Relaxed surfaces of WRu7 (Fm-3m)

Miller indices refer to the conventional cell with roughly a = 7.6 Å. A slab's termination, or an adsorbate's site, needn't be the most stable one. Unless it was free, the lattice is the bulk crystal's, which may come from another functional.

A (111) slab (14 Ru and 2 W atoms), relaxed in RPBE with the first 8 atoms held:
16
Lattice="5.4502 0 0 -2.7251 4.72 0 0 0 21.415" pbc="T T F"
W 0 0 9.595
Ru 2.725 0 9.595
Ru -1.363 2.36 9.595
Ru 1.363 2.36 9.595
Ru 0 1.573 11.82
Ru 2.725 1.573 11.82
Ru -1.363 3.933 11.82
Ru 1.363 3.933 11.82
Ru 1.333 0.77 7.49
Ru 4.117 0.77 7.49
Ru 0 3.147 7.508
Ru 2.725 3.18 7.49
W 0 3.147 13.905
Ru 1.383 0.798 13.955
Ru 4.068 0.798 13.955
Ru 2.725 3.123 13.955

A (111) slab (14 Ru and 2 W atoms), relaxed in RPBE with the first 8 atoms held:
16
Lattice="5.4502 0 0 -2.7251 4.72 0 0 0 21.415" pbc="T T F"
Ru 1.333 0.77 6.24
Ru 4.117 0.77 6.24
Ru 2.725 3.18 6.24
Ru 0 3.147 6.258
W 0 0 8.345
Ru 2.725 0 8.345
Ru -1.363 2.36 8.345
Ru 1.363 2.36 8.345
Ru 0 1.605 10.655
Ru 2.725 1.573 10.715
Ru -1.335 3.917 10.655
Ru 1.335 3.917 10.655
W 0 3.147 12.74
Ru 1.38 0.797 12.777
Ru 4.07 0.797 12.777
Ru 2.725 3.127 12.777

A (111) slab (14 Ru and 2 W atoms), relaxed in RPBE with the first 8 atoms held:
16
Lattice="5.4502 0 0 -2.7251 4.72 0 0 0 21.415" pbc="T T F"
Ru 1.383 0.798 6.21
Ru 4.068 0.798 6.21
Ru 2.725 3.123 6.21
W 0 3.147 6.26
Ru 0 1.573 8.345
Ru 2.725 1.573 8.345
Ru -1.363 3.933 8.345
Ru 1.363 3.933 8.345
W 0 0 10.676
Ru -1.338 2.374 10.662
Ru 1.338 2.374 10.662
Ru 0 4.692 10.662
Ru 1.338 0.772 12.747
Ru 4.112 0.772 12.747
Ru 0 3.147 12.733
Ru 2.725 3.175 12.747

A (111) slab with H added as an adsorbate (1 H, 42 Ru and 6 W atoms), relaxed in RPBE with the first 24 atoms held:
49
Lattice="0 9.4399 0 -8.1752 4.72 0 0 0 21.415" pbc="T T F"
Ru -1.333 0.77 6.24
Ru -2.725 3.18 6.24
Ru -6.842 5.49 6.24
Ru -4.058 5.49 6.24
Ru -1.392 5.49 6.24
Ru -5.45 7.9 6.24
Ru 0 7.9 6.24
Ru -6.783 10.21 6.24
Ru -4.117 10.21 6.24
Ru -5.45 3.147 6.258
Ru 0 3.147 6.258
Ru -2.725 7.867 6.258
W 0 0 8.345
Ru -4.088 2.36 8.345
Ru -1.363 2.36 8.345
Ru -5.45 4.72 8.345
W -2.725 4.72 8.345
Ru 0 4.72 8.345
Ru -6.813 7.08 8.345
Ru -4.088 7.08 8.345
Ru -1.363 7.08 8.345
W -5.45 9.44 8.345
Ru -2.725 9.44 8.345
Ru -6.813 11.8 8.345
Ru -1.327 3.919 10.644
Ru -1.376 8.646 10.636
Ru -5.445 11.051 10.644
Ru -2.724 1.58 10.709
Ru -6.782 3.92 10.652
Ru -4.109 3.923 10.651
Ru -8.171 6.327 10.652
Ru -5.445 6.296 10.719
Ru -2.721 6.327 10.661
Ru -6.832 8.64 10.651
Ru -4.056 8.64 10.661
Ru -8.168 11.011 10.709
W -5.444 3.157 12.742
W -8.163 7.867 12.742
Ru -2.711 3.13 12.765
Ru -6.8 5.514 12.769
Ru -4.11 5.502 12.793
Ru -1.328 5.515 12.765
Ru -5.465 7.849 12.793
Ru -0.001 7.84 12.766
W -2.705 7.878 12.754
Ru -6.82 10.247 12.765
Ru -1.386 10.239 12.766
Ru -4.064 10.252 12.765
H -4.168 7.034 13.912

A (111) slab with H added as an adsorbate (1 H, 42 Ru and 6 W atoms), relaxed in RPBE with the first 24 atoms held:
49
Lattice="0 9.4399 0 -8.1752 4.72 0 0 0 21.415" pbc="T T F"
Ru -1.333 0.77 6.24
Ru -2.725 3.18 6.24
Ru -6.842 5.49 6.24
Ru -4.058 5.49 6.24
Ru -1.392 5.49 6.24
Ru -5.45 7.9 6.24
Ru 0 7.9 6.24
Ru -6.783 10.21 6.24
Ru -4.117 10.21 6.24
Ru -5.45 3.147 6.258
Ru 0 3.147 6.258
Ru -2.725 7.867 6.258
W 0 0 8.345
Ru -4.088 2.36 8.345
Ru -1.363 2.36 8.345
Ru -5.45 4.72 8.345
W -2.725 4.72 8.345
Ru 0 4.72 8.345
Ru -6.813 7.08 8.345
Ru -4.088 7.08 8.345
Ru -1.363 7.08 8.345
W -5.45 9.44 8.345
Ru -2.725 9.44 8.345
Ru -6.813 11.8 8.345
Ru -2.729 1.576 10.703
Ru 0 1.605 10.656
Ru -6.785 3.918 10.656
Ru -4.113 3.909 10.652
Ru -1.329 3.923 10.652
Ru -5.446 6.296 10.703
Ru -2.733 6.328 10.652
Ru 0 6.288 10.703
Ru -6.847 8.643 10.652
Ru -4.062 8.629 10.652
Ru -1.39 8.638 10.656
Ru -5.442 11.048 10.652
W -5.445 3.143 12.737
W 0 3.153 12.737
W -2.731 7.863 12.737
Ru -1.388 0.801 12.796
Ru -2.724 3.13 12.768
Ru -6.787 5.521 12.796
Ru -4.103 5.514 12.768
Ru -1.348 5.516 12.768
Ru -5.451 7.85 12.768
Ru 0 7.837 12.796
Ru -6.827 10.236 12.768
Ru -4.072 10.234 12.768
H 0 0 13.849

A (111) slab with H added as an adsorbate (1 H, 42 Ru and 6 W atoms), relaxed in RPBE with the first 24 atoms held:
49
Lattice="0 9.4399 0 -8.1752 4.72 0 0 0 21.415" pbc="T T F"
Ru -1.333 0.77 6.24
Ru -2.725 3.18 6.24
Ru -6.842 5.49 6.24
Ru -4.058 5.49 6.24
Ru -1.392 5.49 6.24
Ru -5.45 7.9 6.24
Ru 0 7.9 6.24
Ru -6.783 10.21 6.24
Ru -4.117 10.21 6.24
Ru -5.45 3.147 6.258
Ru 0 3.147 6.258
Ru -2.725 7.867 6.258
W 0 0 8.345
Ru -4.088 2.36 8.345
Ru -1.363 2.36 8.345
Ru -5.45 4.72 8.345
W -2.725 4.72 8.345
Ru 0 4.72 8.345
Ru -6.813 7.08 8.345
Ru -4.088 7.08 8.345
Ru -1.363 7.08 8.345
W -5.45 9.44 8.345
Ru -2.725 9.44 8.345
Ru -6.813 11.8 8.345
Ru -1.335 3.915 10.646
Ru -2.728 6.326 10.646
Ru -6.84 8.633 10.647
Ru -1.394 8.64 10.647
Ru -2.72 1.572 10.71
Ru -4.108 3.921 10.658
Ru -8.17 6.324 10.654
Ru -5.449 6.298 10.71
Ru -0.002 6.292 10.714
Ru -4.058 8.643 10.654
Ru -5.46 11.047 10.654
Ru -6.788 13.347 10.654
W -0.012 3.146 12.74
W -2.731 7.856 12.74
Ru -2.713 3.108 12.801
Ru -6.81 5.529 12.769
Ru -4.115 5.537 12.801
Ru -1.335 5.522 12.767
Ru -5.457 7.847 12.764
Ru -6.826 10.243 12.768
Ru -4.067 10.218 12.769
Ru -1.383 10.231 12.764
Ru -8.168 12.567 12.768
W -5.468 12.576 12.756
H -3.988 3.991 13.889

A (111) slab with H added as an adsorbate (1 H, 42 Ru and 6 W atoms), relaxed in RPBE with the first 24 atoms held:
49
Lattice="0 9.4399 0 -8.1752 4.72 0 0 0 21.415" pbc="T T F"
Ru -1.333 0.77 6.24
Ru -2.725 3.18 6.24
Ru -6.842 5.49 6.24
Ru -4.058 5.49 6.24
Ru -1.392 5.49 6.24
Ru -5.45 7.9 6.24
Ru 0 7.9 6.24
Ru -6.783 10.21 6.24
Ru -4.117 10.21 6.24
Ru -5.45 3.147 6.258
Ru 0 3.147 6.258
Ru -2.725 7.867 6.258
W 0 0 8.345
Ru -4.088 2.36 8.345
Ru -1.363 2.36 8.345
Ru -5.45 4.72 8.345
W -2.725 4.72 8.345
Ru 0 4.72 8.345
Ru -6.813 7.08 8.345
Ru -4.088 7.08 8.345
Ru -1.363 7.08 8.345
W -5.45 9.44 8.345
Ru -2.725 9.44 8.345
Ru -6.813 11.8 8.345
Ru 0 1.614 10.638
Ru -1.327 3.913 10.638
Ru -6.848 8.633 10.638
Ru -2.724 1.574 10.703
Ru -6.78 3.919 10.653
Ru -4.116 3.912 10.653
Ru -5.452 6.294 10.703
Ru -2.721 6.329 10.653
Ru 0 6.292 10.703
Ru -4.059 8.632 10.653
Ru -1.396 8.639 10.653
Ru -5.455 11.049 10.653
W -5.45 3.147 12.751
Ru -2.734 3.128 12.761
W 0 3.147 12.843
Ru -6.792 5.508 12.761
Ru -4.106 5.517 12.765
Ru -1.351 5.524 12.761
Ru -5.441 7.848 12.761
Ru 0 7.845 12.765
W -2.725 7.867 12.751
Ru -6.824 10.244 12.761
Ru -4.069 10.237 12.765
Ru -1.383 10.228 12.761
H 0 3.147 14.611

A (111) slab with CO added as an adsorbate (1 C, 1 O, 42 Ru and 6 W atoms), relaxed in RPBE with the first 24 atoms held:
50
Lattice="0 9.4399 0 -8.1752 4.72 0 0 0 21.415" pbc="T T F"
Ru -1.333 0.77 6.24
Ru -2.725 3.18 6.24
Ru -6.842 5.49 6.24
Ru -4.058 5.49 6.24
Ru -1.392 5.49 6.24
Ru -5.45 7.9 6.24
Ru 0 7.9 6.24
Ru -6.783 10.21 6.24
Ru -4.117 10.21 6.24
Ru -5.45 3.147 6.258
Ru 0 3.147 6.258
Ru -2.725 7.867 6.258
W 0 0 8.345
Ru -4.088 2.36 8.345
Ru -1.363 2.36 8.345
Ru -5.45 4.72 8.345
W -2.725 4.72 8.345
Ru 0 4.72 8.345
Ru -6.813 7.08 8.345
Ru -4.088 7.08 8.345
Ru -1.363 7.08 8.345
W -5.45 9.44 8.345
Ru -2.725 9.44 8.345
Ru -6.813 11.8 8.345
Ru -4.126 3.91 10.642
Ru -6.845 8.637 10.644
Ru -4.078 8.631 10.634
Ru -1.404 8.634 10.642
Ru -5.467 11.036 10.634
Ru -2.715 1.581 10.697
Ru -0.023 1.603 10.668
Ru -1.35 3.902 10.668
Ru -5.447 6.302 10.711
Ru -2.731 6.328 10.655
Ru -8.169 11.015 10.711
Ru -6.788 13.355 10.655
W -8.172 7.87 12.744
W -2.735 7.861 12.727
W -5.462 12.583 12.727
Ru -1.351 0.821 12.766
Ru -2.691 3.142 12.766
Ru -6.788 5.503 12.764
Ru -4.109 5.512 12.769
Ru -1.355 5.532 12.765
Ru -5.458 7.836 12.767
Ru -0.008 7.848 12.769
Ru -6.844 10.238 12.767
Ru -4.076 10.235 12.966
C -4.022 10.268 14.854
O -3.989 10.288 16.02

A (111) slab with CO added as an adsorbate (1 C, 1 O, 42 Ru and 6 W atoms), relaxed in RPBE with the first 24 atoms held:
50
Lattice="0 9.4399 0 -8.1752 4.72 0 0 0 21.415" pbc="T T F"
Ru -1.383 0.798 6.21
Ru -2.725 3.123 6.21
Ru -6.793 5.518 6.21
Ru -4.108 5.518 6.21
Ru -1.342 5.518 6.21
Ru -5.45 7.843 6.21
Ru 0 7.843 6.21
Ru -6.833 10.238 6.21
Ru -4.068 10.238 6.21
W -5.45 3.147 6.26
W 0 3.147 6.26
W -2.725 7.867 6.26
Ru -2.725 1.573 8.345
Ru 0 1.573 8.345
Ru -6.813 3.933 8.345
Ru -4.088 3.933 8.345
Ru -1.363 3.933 8.345
Ru -5.45 6.293 8.345
Ru -2.725 6.293 8.345
Ru 0 6.293 8.345
Ru -6.813 8.653 8.345
Ru -4.088 8.653 8.345
Ru -1.363 8.653 8.345
Ru -5.45 11.013 8.345
Ru -1.345 2.371 10.634
Ru 0 4.701 10.631
Ru -6.83 7.091 10.632
W 0 0.005 10.677
Ru -4.109 2.376 10.666
Ru -5.453 4.696 10.666
W -2.721 4.717 10.677
Ru -4.067 7.096 10.667
Ru -1.386 7.091 10.666
W -5.456 9.437 10.677
Ru -2.722 9.416 10.666
Ru -6.789 11.811 10.667
Ru -5.449 3.147 12.73
Ru -2.737 3.171 12.743
Ru -6.828 5.486 12.742
Ru -4.068 5.496 12.745
Ru -1.387 5.505 12.742
Ru -5.438 7.89 12.744
Ru -2.725 7.868 12.73
Ru 0 7.89 12.745
Ru -6.787 10.226 12.743
Ru -4.108 10.216 12.745
Ru -1.347 10.206 12.743
Ru 0 3.146 12.892
C -8.171 7.864 14.784
O -8.167 7.864 15.952

A (111) slab with CO added as an adsorbate (1 C, 1 O, 42 Ru and 6 W atoms), relaxed in RPBE with the first 24 atoms held:
50
Lattice="0 9.4399 0 -8.1752 4.72 0 0 0 21.415" pbc="T T F"
Ru -1.383 0.798 6.21
Ru -2.725 3.123 6.21
Ru -6.793 5.518 6.21
Ru -4.108 5.518 6.21
Ru -1.342 5.518 6.21
Ru -5.45 7.843 6.21
Ru 0 7.843 6.21
Ru -6.833 10.238 6.21
Ru -4.068 10.238 6.21
W -5.45 3.147 6.26
W 0 3.147 6.26
W -2.725 7.867 6.26
Ru -2.725 1.573 8.345
Ru 0 1.573 8.345
Ru -6.813 3.933 8.345
Ru -4.088 3.933 8.345
Ru -1.363 3.933 8.345
Ru -5.45 6.293 8.345
Ru -2.725 6.293 8.345
Ru 0 6.293 8.345
Ru -6.813 8.653 8.345
Ru -4.088 8.653 8.345
Ru -1.363 8.653 8.345
Ru -5.45 11.013 8.345
Ru -4.107 2.374 10.644
Ru -1.344 2.374 10.644
Ru -5.448 4.697 10.644
Ru -0.003 4.697 10.645
Ru -4.067 7.09 10.644
Ru -1.385 7.089 10.645
W 0 0 10.66
W -2.726 4.72 10.733
Ru -6.842 7.097 10.658
W -5.45 9.44 10.66
Ru -2.725 9.407 10.659
Ru -6.784 11.816 10.658
Ru -1.343 0.779 12.73
Ru -6.83 5.493 12.73
Ru -8.142 7.848 12.727
Ru -5.447 7.888 12.73
Ru -2.725 7.905 12.727
Ru -0.003 7.889 12.73
Ru -6.795 10.213 12.73
Ru -4.108 10.219 12.73
Ru -5.483 12.568 12.727
Ru -2.725 3.13 12.823
Ru -4.102 5.515 12.823
Ru -1.347 5.516 12.822
C -2.728 4.72 14.224
O -2.724 4.721 15.429
